Relaxed structures from a DFT study of these cases:
- a single Cu adatom on bare TiN(100)
- a 2-atom Cu cluster on bare TiN(100)
- a 3-atom Cu cluster on bare TiN(100)
- a 4-atom Cu cluster on bare TiN(100)
- a 5-atom Cu cluster on bare TiN(100)
- a 6-atom Cu cluster on bare TiN(100)

They can include metastable forms and reference structures, such as a clean host or a free molecule. Learned potentials proposed many of the starting structures, and made any amorphous part.

A slab (Cu2N52Ti52), relaxed in RPBE with the first 52 atoms held:
106
Lattice="10.77 0 0 0 10.77 0 0 0 24.9" pbc="T T F"
N 0 0 2
Ti 2.071 0.414 2
N 4.142 0.828 2
Ti 6.214 1.243 2
N 8.285 1.657 2
Ti 10.356 2.071 2
N 1.657 2.485 2
Ti 3.728 2.9 2
N 5.799 3.314 2
Ti 7.87 3.728 2
N 9.942 4.142 2
Ti 1.243 4.556 2
N 3.314 4.971 2
Ti 5.385 5.385 2
N 7.456 5.799 2
Ti 9.527 6.214 2
N 0.828 6.628 2
Ti 2.9 7.042 2
N 4.971 7.456 2
Ti 7.042 7.87 2
N 9.113 8.285 2
Ti 0.414 8.699 2
N 2.485 9.113 2
Ti 4.556 9.527 2
N 6.628 9.942 2
Ti 8.699 10.356 2
Ti 0 0 4.112
N 2.071 0.414 4.112
Ti 4.142 0.828 4.112
N 6.214 1.243 4.112
Ti 8.285 1.657 4.112
N 10.356 2.071 4.112
Ti 1.657 2.485 4.112
N 3.728 2.9 4.112
Ti 5.799 3.314 4.112
N 7.87 3.728 4.112
Ti 9.942 4.142 4.112
N 1.243 4.556 4.112
Ti 3.314 4.971 4.112
N 5.385 5.385 4.112
Ti 7.456 5.799 4.112
N 9.527 6.214 4.112
Ti 0.828 6.628 4.112
N 2.9 7.042 4.112
Ti 4.971 7.456 4.112
N 7.042 7.87 4.112
Ti 9.113 8.285 4.112
N 0.414 8.699 4.112
Ti 2.485 9.113 4.112
N 4.556 9.527 4.112
Ti 6.628 9.942 4.112
N 8.699 10.356 4.112
N 0 0.001 6.288
Ti 2.073 0.415 6.307
N 4.143 0.828 6.29
Ti 6.211 1.243 6.273
N 8.284 1.658 6.278
Ti 10.359 2.07 6.274
N 1.657 2.485 6.289
Ti 3.726 2.896 6.275
N 5.799 3.314 6.277
Ti 7.87 3.73 6.27
N 9.941 4.142 6.278
Ti 1.243 4.555 6.273
N 3.315 4.971 6.277
Ti 5.387 5.385 6.27
N 7.456 5.799 6.276
Ti 9.525 6.213 6.271
N 0.828 6.627 6.278
Ti 2.9 7.044 6.272
N 4.971 7.456 6.277
Ti 7.042 7.868 6.27
N 9.113 8.284 6.278
Ti 0.416 8.701 6.274
N 2.485 9.113 6.289
Ti 4.553 9.53 6.275
N 6.628 9.941 6.277
Ti 8.7 10.355 6.273
Ti 4.192 0.835 8.33
Ti 8.276 1.663 8.304
Ti 1.65 2.534 8.327
Ti 5.799 3.322 8.304
Ti 9.933 4.143 8.304
Ti 3.32 4.979 8.304
Ti 7.456 5.799 8.303
Ti 0.823 6.619 8.304
Ti 4.979 7.456 8.303
Ti 9.112 8.277 8.304
Ti 2.491 9.066 8.323
Ti 6.636 9.935 8.304
Ti 10.724 10.764 8.321
N 2.065 0.41 8.48
N 6.215 1.244 8.485
N 10.346 2.077 8.464
N 3.735 2.911 8.46
N 7.871 3.731 8.477
N 1.241 4.558 8.486
N 5.388 5.385 8.477
N 9.525 6.214 8.478
N 2.902 7.04 8.485
N 7.042 7.868 8.477
N 0.408 8.69 8.465
N 4.567 9.52 8.462
N 8.697 10.354 8.486
Cu 2.147 0.466 10.392
Cu 2.293 0.565 12.656

A slab (Cu2N52Ti52), relaxed in PBEsol with the first 52 atoms held:
106
Lattice="10.77 0 0 0 10.77 0 0 0 24.9" pbc="T T F"
N 0 0 2
Ti 2.071 0.414 2
N 4.142 0.828 2
Ti 6.214 1.243 2
N 8.285 1.657 2
Ti 10.356 2.071 2
N 1.657 2.485 2
Ti 3.728 2.9 2
N 5.799 3.314 2
Ti 7.87 3.728 2
N 9.942 4.142 2
Ti 1.243 4.556 2
N 3.314 4.971 2
Ti 5.385 5.385 2
N 7.456 5.799 2
Ti 9.527 6.214 2
N 0.828 6.628 2
Ti 2.9 7.042 2
N 4.971 7.456 2
Ti 7.042 7.87 2
N 9.113 8.285 2
Ti 0.414 8.699 2
N 2.485 9.113 2
Ti 4.556 9.527 2
N 6.628 9.942 2
Ti 8.699 10.356 2
Ti 0 0 4.112
N 2.071 0.414 4.112
Ti 4.142 0.828 4.112
N 6.214 1.243 4.112
Ti 8.285 1.657 4.112
N 10.356 2.071 4.112
Ti 1.657 2.485 4.112
N 3.728 2.9 4.112
Ti 5.799 3.314 4.112
N 7.87 3.728 4.112
Ti 9.942 4.142 4.112
N 1.243 4.556 4.112
Ti 3.314 4.971 4.112
N 5.385 5.385 4.112
Ti 7.456 5.799 4.112
N 9.527 6.214 4.112
Ti 0.828 6.628 4.112
N 2.9 7.042 4.112
Ti 4.971 7.456 4.112
N 7.042 7.87 4.112
Ti 9.113 8.285 4.112
N 0.414 8.699 4.112
Ti 2.485 9.113 4.112
N 4.556 9.527 4.112
Ti 6.628 9.942 4.112
N 8.699 10.356 4.112
N 10.769 0 6.229
Ti 2.073 0.415 6.229
N 4.144 0.828 6.229
Ti 6.212 1.243 6.204
N 8.284 1.658 6.219
Ti 10.36 2.07 6.207
N 1.657 2.487 6.229
Ti 3.726 2.895 6.207
N 5.799 3.314 6.219
Ti 7.87 3.73 6.203
N 9.941 4.143 6.219
Ti 1.242 4.556 6.204
N 3.315 4.971 6.219
Ti 5.388 5.385 6.202
N 7.456 5.799 6.217
Ti 9.525 6.213 6.203
N 0.828 6.628 6.219
Ti 2.901 7.043 6.203
N 4.971 7.456 6.219
Ti 7.042 7.868 6.203
N 9.113 8.284 6.219
Ti 0.415 8.702 6.207
N 2.485 9.112 6.229
Ti 4.553 9.53 6.207
N 6.628 9.941 6.219
Ti 8.698 10.355 6.204
Ti 4.195 0.836 8.225
Ti 8.277 1.663 8.199
Ti 1.65 2.536 8.222
Ti 5.799 3.321 8.199
Ti 9.934 4.142 8.2
Ti 3.32 4.978 8.199
Ti 7.456 5.799 8.199
Ti 0.823 6.62 8.199
Ti 4.978 7.456 8.199
Ti 9.112 8.277 8.199
Ti 2.492 9.065 8.218
Ti 6.635 9.935 8.199
Ti 10.722 10.764 8.216
N 2.062 0.407 8.32
N 10.346 2.078 8.346
N 3.736 2.912 8.341
N 0.408 8.69 8.348
N 4.567 9.52 8.344
N 6.216 1.244 8.362
N 7.871 3.731 8.356
N 1.241 4.559 8.362
N 5.388 5.385 8.356
N 9.525 6.214 8.356
N 2.902 7.04 8.362
N 7.042 7.868 8.356
N 8.697 10.354 8.362
Cu 2.167 0.481 10.162
Cu 2.447 0.672 12.335

A slab (Cu3N52Ti52), relaxed in r2SCAN+rVV10 with the first 52 atoms held:
107
Lattice="10.77 0 0 0 10.77 0 0 0 24.9" pbc="T T F"
N 0 0 2
Ti 2.071 0.414 2
N 4.142 0.828 2
Ti 6.214 1.243 2
N 8.285 1.657 2
Ti 10.356 2.071 2
N 1.657 2.485 2
Ti 3.728 2.9 2
N 5.799 3.314 2
Ti 7.87 3.728 2
N 9.942 4.142 2
Ti 1.243 4.556 2
N 3.314 4.971 2
Ti 5.385 5.385 2
N 7.456 5.799 2
Ti 9.527 6.214 2
N 0.828 6.628 2
Ti 2.9 7.042 2
N 4.971 7.456 2
Ti 7.042 7.87 2
N 9.113 8.285 2
Ti 0.414 8.699 2
N 2.485 9.113 2
Ti 4.556 9.527 2
N 6.628 9.942 2
Ti 8.699 10.356 2
Ti 0 0 4.112
N 2.071 0.414 4.112
Ti 4.142 0.828 4.112
N 6.214 1.243 4.112
Ti 8.285 1.657 4.112
N 10.356 2.071 4.112
Ti 1.657 2.485 4.112
N 3.728 2.9 4.112
Ti 5.799 3.314 4.112
N 7.87 3.728 4.112
Ti 9.942 4.142 4.112
N 1.243 4.556 4.112
Ti 3.314 4.971 4.112
N 5.385 5.385 4.112
Ti 7.456 5.799 4.112
N 9.527 6.214 4.112
Ti 0.828 6.628 4.112
N 2.9 7.042 4.112
Ti 4.971 7.456 4.112
N 7.042 7.87 4.112
Ti 9.113 8.285 4.112
N 0.414 8.699 4.112
Ti 2.485 9.113 4.112
N 4.556 9.527 4.112
Ti 6.628 9.942 4.112
N 8.699 10.356 4.112
Ti 6.212 1.243 6.211
Ti 3.724 2.897 6.224
N 5.801 3.315 6.236
Ti 7.878 3.728 6.226
Ti 1.241 4.546 6.218
N 3.317 4.973 6.235
Ti 5.39 5.389 6.221
N 7.458 5.798 6.238
Ti 9.525 6.214 6.217
N 0.829 6.628 6.234
Ti 2.904 7.042 6.214
N 4.97 7.459 6.235
Ti 7.038 7.869 6.221
N 9.111 8.283 6.24
Ti 0.414 8.711 6.224
Ti 4.548 9.529 6.224
N 6.627 9.941 6.237
Ti 8.709 10.357 6.227
Ti 2.054 0.432 6.262
N 4.14 0.83 6.26
N 8.288 1.657 6.252
Ti 10.377 2.063 6.262
N 1.66 2.488 6.266
N 9.945 4.141 6.26
N 2.482 9.117 6.253
N 10.768 10.768 6.254
Ti 5.795 3.324 8.233
Ti 3.331 5 8.232
Ti 7.45 5.797 8.237
Ti 0.831 6.628 8.229
Ti 4.978 7.461 8.233
Ti 9.101 8.259 8.243
Ti 6.633 9.934 8.232
Ti 4.186 0.83 8.266
Ti 8.245 1.654 8.252
Ti 1.725 2.581 8.323
Ti 9.934 4.183 8.268
Ti 2.488 9.079 8.253
Ti 10.705 10.681 8.324
N 2.11 0.374 8.357
N 6.212 1.244 8.397
N 10.303 2.09 8.357
N 3.744 2.921 8.371
N 7.865 3.736 8.385
N 1.256 4.575 8.369
N 5.392 5.391 8.387
N 9.525 6.213 8.395
N 2.905 7.043 8.39
N 7.036 7.868 8.387
N 0.411 8.672 8.359
N 4.563 9.523 8.384
N 8.672 10.34 8.36
Cu 1.847 0.682 10.214
Cu 10.689 1.969 10.214
Cu 10.604 10.522 11.007

A slab (Cu3N52Ti52), relaxed in r2SCAN+rVV10 with the first 52 atoms held:
107
Lattice="10.77 0 0 0 10.77 0 0 0 24.9" pbc="T T F"
N 0 0 2
Ti 2.071 0.414 2
N 4.142 0.828 2
Ti 6.214 1.243 2
N 8.285 1.657 2
Ti 10.356 2.071 2
N 1.657 2.485 2
Ti 3.728 2.9 2
N 5.799 3.314 2
Ti 7.87 3.728 2
N 9.942 4.142 2
Ti 1.243 4.556 2
N 3.314 4.971 2
Ti 5.385 5.385 2
N 7.456 5.799 2
Ti 9.527 6.214 2
N 0.828 6.628 2
Ti 2.9 7.042 2
N 4.971 7.456 2
Ti 7.042 7.87 2
N 9.113 8.285 2
Ti 0.414 8.699 2
N 2.485 9.113 2
Ti 4.556 9.527 2
N 6.628 9.942 2
Ti 8.699 10.356 2
Ti 0 0 4.112
N 2.071 0.414 4.112
Ti 4.142 0.828 4.112
N 6.214 1.243 4.112
Ti 8.285 1.657 4.112
N 10.356 2.071 4.112
Ti 1.657 2.485 4.112
N 3.728 2.9 4.112
Ti 5.799 3.314 4.112
N 7.87 3.728 4.112
Ti 9.942 4.142 4.112
N 1.243 4.556 4.112
Ti 3.314 4.971 4.112
N 5.385 5.385 4.112
Ti 7.456 5.799 4.112
N 9.527 6.214 4.112
Ti 0.828 6.628 4.112
N 2.9 7.042 4.112
Ti 4.971 7.456 4.112
N 7.042 7.87 4.112
Ti 9.113 8.285 4.112
N 0.414 8.699 4.112
Ti 2.485 9.113 4.112
N 4.556 9.527 4.112
Ti 6.628 9.942 4.112
N 8.699 10.356 4.112
Ti 2.069 0.407 6.246
N 4.143 0.828 6.245
Ti 6.215 1.241 6.22
N 8.285 1.655 6.239
Ti 10.359 2.066 6.221
N 1.659 2.487 6.245
Ti 3.731 2.9 6.224
N 5.799 3.314 6.237
Ti 7.868 3.728 6.224
N 9.94 4.141 6.245
Ti 1.239 4.562 6.221
N 3.314 4.972 6.239
Ti 5.384 5.387 6.22
N 7.456 5.8 6.245
Ti 9.53 6.221 6.245
Ti 2.888 7.048 6.226
N 4.97 7.457 6.238
Ti 7.048 7.87 6.22
Ti 0.414 8.699 6.233
Ti 4.55 9.527 6.221
N 6.628 9.941 6.238
Ti 8.71 10.349 6.226
N 0.002 0.001 6.26
N 0.826 6.627 6.259
N 9.112 8.284 6.26
N 2.486 9.114 6.26
Ti 4.168 0.834 8.245
Ti 8.277 1.652 8.237
Ti 1.663 2.513 8.243
Ti 5.799 3.314 8.235
Ti 9.936 4.114 8.243
Ti 3.322 4.976 8.237
Ti 7.431 5.794 8.245
Ti 4.972 7.458 8.236
Ti 6.626 9.94 8.236
Ti 10.732 0.029 8.302
Ti 0.866 6.598 8.302
Ti 9.075 8.316 8.304
N 0.414 8.699 8.276
Ti 2.523 9.081 8.304
N 2.107 0.467 8.371
N 6.214 1.246 8.389
N 10.35 2.076 8.385
N 3.735 2.906 8.385
N 7.863 3.722 8.385
N 1.248 4.552 8.385
N 5.384 5.381 8.389
N 9.492 6.161 8.371
N 2.908 7.039 8.393
N 7.032 7.87 8.38
N 4.567 9.528 8.38
N 8.691 10.359 8.393
Cu 9.874 6.747 10.265
Cu 0.414 8.699 10.264
Cu 1.724 10.651 10.265

A slab (Cu3N52Ti52), relaxed in r2SCAN+rVV10 with the first 52 atoms held:
107
Lattice="10.77 0 0 0 10.77 0 0 0 24.9" pbc="T T F"
N 0 0 2
Ti 2.071 0.414 2
N 4.142 0.828 2
Ti 6.214 1.243 2
N 8.285 1.657 2
Ti 10.356 2.071 2
N 1.657 2.485 2
Ti 3.728 2.9 2
N 5.799 3.314 2
Ti 7.87 3.728 2
N 9.942 4.142 2
Ti 1.243 4.556 2
N 3.314 4.971 2
Ti 5.385 5.385 2
N 7.456 5.799 2
Ti 9.527 6.214 2
N 0.828 6.628 2
Ti 2.9 7.042 2
N 4.971 7.456 2
Ti 7.042 7.87 2
N 9.113 8.285 2
Ti 0.414 8.699 2
N 2.485 9.113 2
Ti 4.556 9.527 2
N 6.628 9.942 2
Ti 8.699 10.356 2
Ti 0 0 4.112
N 2.071 0.414 4.112
Ti 4.142 0.828 4.112
N 6.214 1.243 4.112
Ti 8.285 1.657 4.112
N 10.356 2.071 4.112
Ti 1.657 2.485 4.112
N 3.728 2.9 4.112
Ti 5.799 3.314 4.112
N 7.87 3.728 4.112
Ti 9.942 4.142 4.112
N 1.243 4.556 4.112
Ti 3.314 4.971 4.112
N 5.385 5.385 4.112
Ti 7.456 5.799 4.112
N 9.527 6.214 4.112
Ti 0.828 6.628 4.112
N 2.9 7.042 4.112
Ti 4.971 7.456 4.112
N 7.042 7.87 4.112
Ti 9.113 8.285 4.112
N 0.414 8.699 4.112
Ti 2.485 9.113 4.112
N 4.556 9.527 4.112
Ti 6.628 9.942 4.112
N 8.699 10.356 4.112
N 4.145 0.826 6.248
Ti 6.21 1.246 6.218
N 8.285 1.657 6.239
Ti 10.36 2.068 6.219
N 1.654 2.488 6.248
Ti 7.869 3.732 6.22
N 9.938 4.144 6.233
Ti 1.244 4.556 6.221
Ti 5.387 5.38 6.221
N 7.456 5.799 6.237
Ti 9.523 6.217 6.221
N 0.827 6.629 6.239
Ti 2.9 7.042 6.218
N 4.972 7.455 6.239
Ti 7.046 7.867 6.221
N 9.114 8.285 6.237
Ti 0.413 8.703 6.221
Ti 4.556 9.527 6.221
N 6.631 9.94 6.234
Ti 8.7 10.352 6.22
N 0.001 0.001 6.256
Ti 2.077 0.421 6.26
Ti 3.723 2.893 6.26
N 5.799 3.313 6.256
N 3.314 4.971 6.255
N 2.485 9.113 6.256
Ti 8.285 1.657 8.236
Ti 9.914 4.157 8.23
Ti 7.454 5.808 8.235
Ti 0.818 6.622 8.236
Ti 4.981 7.462 8.236
Ti 9.115 8.276 8.236
Ti 6.655 9.928 8.23
Ti 4.231 0.764 8.264
Ti 1.567 2.551 8.263
Ti 5.842 3.325 8.264
Ti 3.314 5.019 8.261
Ti 2.486 9.065 8.262
Ti 10.728 10.759 8.264
N 2.054 0.383 8.372
N 6.226 1.232 8.377
N 10.343 2.082 8.377
N 3.747 2.93 8.372
N 7.869 3.733 8.394
N 1.226 4.566 8.378
N 5.392 5.393 8.379
N 9.524 6.218 8.388
N 2.9 7.042 8.401
N 7.046 7.866 8.388
N 0.408 8.691 8.379
N 4.573 9.518 8.378
N 8.7 10.351 8.395
Cu 2.222 0.675 10.202
Cu 3.558 2.652 10.202
Cu 2.764 1.749 12.136

A slab (Cu3N52Ti52), relaxed in RPBE with the first 52 atoms held:
107
Lattice="10.77 0 0 0 10.77 0 0 0 24.9" pbc="T T F"
N 0 0 2
Ti 2.071 0.414 2
N 4.142 0.828 2
Ti 6.214 1.243 2
N 8.285 1.657 2
Ti 10.356 2.071 2
N 1.657 2.485 2
Ti 3.728 2.9 2
N 5.799 3.314 2
Ti 7.87 3.728 2
N 9.942 4.142 2
Ti 1.243 4.556 2
N 3.314 4.971 2
Ti 5.385 5.385 2
N 7.456 5.799 2
Ti 9.527 6.214 2
N 0.828 6.628 2
Ti 2.9 7.042 2
N 4.971 7.456 2
Ti 7.042 7.87 2
N 9.113 8.285 2
Ti 0.414 8.699 2
N 2.485 9.113 2
Ti 4.556 9.527 2
N 6.628 9.942 2
Ti 8.699 10.356 2
Ti 0 0 4.112
N 2.071 0.414 4.112
Ti 4.142 0.828 4.112
N 6.214 1.243 4.112
Ti 8.285 1.657 4.112
N 10.356 2.071 4.112
Ti 1.657 2.485 4.112
N 3.728 2.9 4.112
Ti 5.799 3.314 4.112
N 7.87 3.728 4.112
Ti 9.942 4.142 4.112
N 1.243 4.556 4.112
Ti 3.314 4.971 4.112
N 5.385 5.385 4.112
Ti 7.456 5.799 4.112
N 9.527 6.214 4.112
Ti 0.828 6.628 4.112
N 2.9 7.042 4.112
Ti 4.971 7.456 4.112
N 7.042 7.87 4.112
Ti 9.113 8.285 4.112
N 0.414 8.699 4.112
Ti 2.485 9.113 4.112
N 4.556 9.527 4.112
Ti 6.628 9.942 4.112
N 8.699 10.356 4.112
N 0.004 -0.001 6.3
Ti 2.07 0.408 6.283
N 4.143 0.829 6.282
Ti 6.216 1.239 6.268
N 8.287 1.654 6.278
Ti 10.359 2.064 6.27
N 1.659 2.487 6.28
Ti 3.731 2.901 6.27
N 5.799 3.314 6.275
Ti 7.868 3.727 6.27
N 9.94 4.141 6.281
Ti 1.24 4.563 6.27
N 3.312 4.974 6.278
Ti 5.382 5.388 6.268
N 7.455 5.799 6.282
Ti 9.529 6.219 6.283
N 0.825 6.628 6.3
Ti 2.885 7.051 6.282
N 4.969 7.457 6.277
Ti 7.049 7.871 6.27
N 9.114 8.282 6.301
Ti 0.414 8.699 6.279
N 2.484 9.115 6.301
Ti 4.549 9.526 6.27
N 6.63 9.94 6.277
Ti 8.713 10.347 6.282
Ti 4.165 0.835 8.309
Ti 8.281 1.65 8.306
Ti 1.662 2.509 8.307
Ti 5.799 3.314 8.301
Ti 9.936 4.118 8.307
Ti 3.318 4.977 8.305
Ti 7.433 5.793 8.31
Ti 4.969 7.459 8.304
Ti 6.629 9.939 8.304
Ti 10.755 0.024 8.377
Ti 0.845 6.604 8.377
Ti 9.086 8.296 8.379
N 0.414 8.699 8.381
Ti 2.512 9.103 8.38
N 2.102 0.459 8.455
N 6.216 1.245 8.478
N 10.353 2.076 8.475
N 3.735 2.906 8.473
N 7.864 3.721 8.472
N 1.246 4.552 8.474
N 5.383 5.382 8.478
N 9.496 6.168 8.456
N 2.905 7.04 8.484
N 7.031 7.868 8.469
N 4.567 9.53 8.469
N 8.694 10.358 8.484
Cu 9.851 6.721 10.501
Cu 0.413 8.696 10.474
Cu 1.745 10.671 10.507

A slab (Cu3N52Ti52), relaxed in PBEsol with the first 52 atoms held:
107
Lattice="10.77 0 0 0 10.77 0 0 0 24.9" pbc="T T F"
N 0 0 2
Ti 2.071 0.414 2
N 4.142 0.828 2
Ti 6.214 1.243 2
N 8.285 1.657 2
Ti 10.356 2.071 2
N 1.657 2.485 2
Ti 3.728 2.9 2
N 5.799 3.314 2
Ti 7.87 3.728 2
N 9.942 4.142 2
Ti 1.243 4.556 2
N 3.314 4.971 2
Ti 5.385 5.385 2
N 7.456 5.799 2
Ti 9.527 6.214 2
N 0.828 6.628 2
Ti 2.9 7.042 2
N 4.971 7.456 2
Ti 7.042 7.87 2
N 9.113 8.285 2
Ti 0.414 8.699 2
N 2.485 9.113 2
Ti 4.556 9.527 2
N 6.628 9.942 2
Ti 8.699 10.356 2
Ti 0 0 4.112
N 2.071 0.414 4.112
Ti 4.142 0.828 4.112
N 6.214 1.243 4.112
Ti 8.285 1.657 4.112
N 10.356 2.071 4.112
Ti 1.657 2.485 4.112
N 3.728 2.9 4.112
Ti 5.799 3.314 4.112
N 7.87 3.728 4.112
Ti 9.942 4.142 4.112
N 1.243 4.556 4.112
Ti 3.314 4.971 4.112
N 5.385 5.385 4.112
Ti 7.456 5.799 4.112
N 9.527 6.214 4.112
Ti 0.828 6.628 4.112
N 2.9 7.042 4.112
Ti 4.971 7.456 4.112
N 7.042 7.87 4.112
Ti 9.113 8.285 4.112
N 0.414 8.699 4.112
Ti 2.485 9.113 4.112
N 4.556 9.527 4.112
Ti 6.628 9.942 4.112
N 8.699 10.356 4.112
N 0.002 0.001 6.237
Ti 2.069 0.407 6.225
N 4.142 0.827 6.225
Ti 6.214 1.241 6.199
N 8.284 1.656 6.218
Ti 10.359 2.066 6.201
N 1.659 2.486 6.225
Ti 3.731 2.899 6.203
N 5.799 3.314 6.216
Ti 7.867 3.729 6.203
N 9.939 4.142 6.224
Ti 1.239 4.562 6.201
N 3.314 4.972 6.218
Ti 5.385 5.387 6.2
N 7.456 5.8 6.225
Ti 9.53 6.221 6.225
N 0.827 6.627 6.237
Ti 2.889 7.047 6.205
N 4.971 7.456 6.217
Ti 7.049 7.871 6.2
N 9.112 8.285 6.237
Ti 0.414 8.699 6.215
N 2.486 9.113 6.237
Ti 4.549 9.527 6.2
N 6.627 9.941 6.217
Ti 8.71 10.35 6.205
Ti 4.168 0.834 8.208
Ti 8.276 1.653 8.199
Ti 1.663 2.514 8.206
Ti 5.799 3.314 8.196
Ti 9.936 4.114 8.206
Ti 3.322 4.975 8.199
Ti 7.431 5.794 8.208
Ti 4.973 7.457 8.197
Ti 6.625 9.941 8.197
Ti 10.728 0.031 8.254
N 2.107 0.467 8.348
N 9.491 6.161 8.348
Ti 0.871 6.597 8.254
N 7.03 7.871 8.349
Ti 9.072 8.318 8.255
N 0.414 8.699 8.254
Ti 2.527 9.079 8.255
N 4.568 9.527 8.349
N 6.214 1.247 8.356
N 10.349 2.077 8.355
N 3.736 2.906 8.352
N 7.863 3.722 8.352
N 1.25 4.551 8.355
N 5.384 5.381 8.356
N 2.91 7.037 8.361
N 8.688 10.361 8.361
Cu 9.875 6.748 10.206
Cu 0.414 8.699 10.21
Cu 1.724 10.65 10.206

A slab (Cu3N52Ti52), relaxed in RPBE with the first 52 atoms held:
107
Lattice="10.77 0 0 0 10.77 0 0 0 24.9" pbc="T T F"
N 0 0 2
Ti 2.071 0.414 2
N 4.142 0.828 2
Ti 6.214 1.243 2
N 8.285 1.657 2
Ti 10.356 2.071 2
N 1.657 2.485 2
Ti 3.728 2.9 2
N 5.799 3.314 2
Ti 7.87 3.728 2
N 9.942 4.142 2
Ti 1.243 4.556 2
N 3.314 4.971 2
Ti 5.385 5.385 2
N 7.456 5.799 2
Ti 9.527 6.214 2
N 0.828 6.628 2
Ti 2.9 7.042 2
N 4.971 7.456 2
Ti 7.042 7.87 2
N 9.113 8.285 2
Ti 0.414 8.699 2
N 2.485 9.113 2
Ti 4.556 9.527 2
N 6.628 9.942 2
Ti 8.699 10.356 2
Ti 0 0 4.112
N 2.071 0.414 4.112
Ti 4.142 0.828 4.112
N 6.214 1.243 4.112
Ti 8.285 1.657 4.112
N 10.356 2.071 4.112
Ti 1.657 2.485 4.112
N 3.728 2.9 4.112
Ti 5.799 3.314 4.112
N 7.87 3.728 4.112
Ti 9.942 4.142 4.112
N 1.243 4.556 4.112
Ti 3.314 4.971 4.112
N 5.385 5.385 4.112
Ti 7.456 5.799 4.112
N 9.527 6.214 4.112
Ti 0.828 6.628 4.112
N 2.9 7.042 4.112
Ti 4.971 7.456 4.112
N 7.042 7.87 4.112
Ti 9.113 8.285 4.112
N 0.414 8.699 4.112
Ti 2.485 9.113 4.112
N 4.556 9.527 4.112
Ti 6.628 9.942 4.112
N 8.699 10.356 4.112
N 0.001 0 6.295
Ti 2.073 0.417 6.303
N 4.143 0.827 6.29
Ti 6.209 1.246 6.266
N 8.285 1.657 6.277
Ti 10.36 2.068 6.266
N 1.656 2.487 6.292
Ti 3.726 2.897 6.302
N 5.798 3.314 6.294
Ti 7.868 3.731 6.266
N 9.939 4.143 6.272
Ti 1.244 4.556 6.268
N 3.315 4.971 6.294
Ti 5.387 5.382 6.267
N 7.456 5.799 6.275
Ti 9.524 6.216 6.267
N 0.827 6.628 6.277
Ti 2.9 7.042 6.267
N 4.972 7.456 6.277
Ti 7.046 7.868 6.267
N 9.113 8.284 6.275
Ti 0.412 8.701 6.267
N 2.484 9.113 6.293
Ti 4.555 9.528 6.268
N 6.63 9.941 6.272
Ti 8.701 10.353 6.266
Ti 4.218 0.773 8.327
Ti 8.285 1.657 8.302
Ti 1.583 2.54 8.33
Ti 5.84 3.325 8.329
Ti 9.918 4.154 8.297
Ti 3.315 5.018 8.327
Ti 7.455 5.808 8.302
Ti 0.818 6.621 8.303
Ti 4.981 7.462 8.302
Ti 9.114 8.276 8.302
Ti 2.485 9.067 8.327
Ti 6.652 9.93 8.297
Ti 10.729 10.758 8.329
N 2.056 0.387 8.497
N 6.225 1.234 8.467
N 10.344 2.08 8.468
N 3.744 2.927 8.497
N 7.871 3.732 8.486
N 1.228 4.565 8.469
N 5.393 5.394 8.468
N 9.524 6.217 8.477
N 2.9 7.042 8.494
N 7.045 7.867 8.477
N 0.407 8.69 8.468
N 4.572 9.519 8.468
N 8.698 10.351 8.486
Cu 2.217 0.639 10.389
Cu 3.591 2.67 10.389
Cu 2.956 1.619 12.395

A slab (Cu3N52Ti52), relaxed in PBEsol with the first 52 atoms held:
107
Lattice="10.77 0 0 0 10.77 0 0 0 24.9" pbc="T T F"
N 0 0 2
Ti 2.071 0.414 2
N 4.142 0.828 2
Ti 6.214 1.243 2
N 8.285 1.657 2
Ti 10.356 2.071 2
N 1.657 2.485 2
Ti 3.728 2.9 2
N 5.799 3.314 2
Ti 7.87 3.728 2
N 9.942 4.142 2
Ti 1.243 4.556 2
N 3.314 4.971 2
Ti 5.385 5.385 2
N 7.456 5.799 2
Ti 9.527 6.214 2
N 0.828 6.628 2
Ti 2.9 7.042 2
N 4.971 7.456 2
Ti 7.042 7.87 2
N 9.113 8.285 2
Ti 0.414 8.699 2
N 2.485 9.113 2
Ti 4.556 9.527 2
N 6.628 9.942 2
Ti 8.699 10.356 2
Ti 0 0 4.112
N 2.071 0.414 4.112
Ti 4.142 0.828 4.112
N 6.214 1.243 4.112
Ti 8.285 1.657 4.112
N 10.356 2.071 4.112
Ti 1.657 2.485 4.112
N 3.728 2.9 4.112
Ti 5.799 3.314 4.112
N 7.87 3.728 4.112
Ti 9.942 4.142 4.112
N 1.243 4.556 4.112
Ti 3.314 4.971 4.112
N 5.385 5.385 4.112
Ti 7.456 5.799 4.112
N 9.527 6.214 4.112
Ti 0.828 6.628 4.112
N 2.9 7.042 4.112
Ti 4.971 7.456 4.112
N 7.042 7.87 4.112
Ti 9.113 8.285 4.112
N 0.414 8.699 4.112
Ti 2.485 9.113 4.112
N 4.556 9.527 4.112
Ti 6.628 9.942 4.112
N 8.699 10.356 4.112
N 0 0 6.234
Ti 2.077 0.422 6.238
N 4.146 0.825 6.231
Ti 6.21 1.245 6.199
N 8.285 1.657 6.218
Ti 10.359 2.069 6.199
N 1.653 2.489 6.231
Ti 3.723 2.892 6.238
N 5.799 3.313 6.234
Ti 7.869 3.731 6.198
N 9.938 4.145 6.213
Ti 1.244 4.557 6.201
N 3.315 4.971 6.233
Ti 5.386 5.381 6.201
N 7.456 5.799 6.217
Ti 9.523 6.217 6.2
N 0.827 6.629 6.218
Ti 2.9 7.042 6.198
N 4.973 7.455 6.218
Ti 7.046 7.867 6.2
N 9.114 8.285 6.217
Ti 0.413 8.703 6.201
N 2.485 9.113 6.233
Ti 4.555 9.527 6.201
N 6.631 9.939 6.213
Ti 8.7 10.353 6.199
Ti 4.235 0.761 8.226
Ti 8.285 1.657 8.197
Ti 1.563 2.553 8.226
Ti 5.845 3.325 8.222
Ti 9.914 4.157 8.193
Ti 3.314 5.022 8.22
Ti 7.454 5.808 8.198
Ti 0.818 6.622 8.198
Ti 4.981 7.462 8.198
Ti 9.115 8.276 8.198
Ti 2.486 9.062 8.22
Ti 6.655 9.927 8.193
Ti 10.725 10.758 8.222
N 2.05 0.378 8.347
N 6.228 1.232 8.349
N 10.342 2.082 8.349
N 3.75 2.936 8.347
N 1.225 4.567 8.35
N 5.393 5.393 8.35
N 0.406 8.691 8.35
N 4.574 9.517 8.349
N 7.87 3.733 8.362
N 9.523 6.218 8.355
N 2.9 7.042 8.37
N 7.046 7.866 8.355
N 8.699 10.351 8.363
Cu 2.236 0.675 10.159
Cu 3.564 2.64 10.159
Cu 2.906 1.653 12.109
